Relaxed crystal structures

Sc3GeSe2 (Immm), relaxed in r2SCAN:
{"group": "Immm", "cell": {"a": 3.876, "b": 5.466, "c": 11.701}, "sites": [["Sc", "2a", 0, 0, 0], ["Sc", "4i", 0, 0, 0.3427], ["Ge", "2d", 0.5, 0, 0.5], ["Se", "4j", 0.5, 0, 0.169]]}

Sc3GeSe2 (C2/m), relaxed in r2SCAN:
{"group": "C2/m", "cell": {"a": 6.718, "b": 11.624, "c": 6.745, "beta": 109.37}, "sites": [["Sc", "4i", 0.2361, 0, 0.2377], ["Sc", "8j", 0.2511, 0.3285, 0.2382], ["Ge", "4g", 0, 0.1671, 0], ["Se", "2b", 0, 0.5, 0], ["Se", "2c", 0, 0, 0.5], ["Se", "4h", 0, 0.3358, 0.5]]}

Sc4SiTe3 (P2/c), relaxed in r2SCAN:
{"group": "P2/c", "cell": {"a": 7.151, "b": 8.225, "c": 7.041, "beta": 109.16}, "sites": [["Sc", "4g", 0.2177, 0.1111, 0.0017], ["Sc", "4g", 0.2286, 0.3428, 0.4744], ["Si", "2e", 0, 0.1166, 0.25], ["Te", "2e", 0, 0.619, 0.25], ["Te", "2f", 0.5, 0.3802, 0.25], ["Te", "2f", 0.5, 0.8774, 0.25]]}
